Relaxed point defects in YPt2Si2 (P4/nmm)

Each is one defect in a periodic cell, named by the atoms that it adds and removes. Nearby atoms may have rearranged, and its site needn't be the most stable one. Unless it was free, the lattice is the bulk crystal's, which may come from another functional.

One interstitial H atom (HPt8Si8Y4), relaxed in r2SCAN with the lattice free:
21
Lattice="-4.1613 -4.1805 0.0005 -8.3227 0 0 20.8067 0.0011 -9.9081" pbc="T T T"
Pt 13.485 -1.042 -9.878
Pt 17.629 -1.042 -9.878
Si 15.557 -1.109 -8.573
Si 11.396 -0.966 -8.59
H 11.396 -3.303 -8.29
Y 5.143 -3.134 -7.422
Y 9.326 -3.134 -7.422
Pt 7.234 -1.073 -6.182
Pt 11.396 -1.026 -6.205
Si 3.073 -3.131 -4.996
Si 7.234 -3.145 -4.953
Si 5.149 -1.044 -4.965
Si 9.32 -1.044 -4.965
Pt -3.185 -3.135 -3.747
Pt 1.009 -3.135 -3.747
Y -1.088 -1.071 -2.509
Y 3.073 -1.022 -2.51
Si -7.31 -3.131 -1.37
Si -3.189 -3.131 -1.37
Pt -9.411 -3.109 -0.124
Pt -5.25 -3.132 -0.065
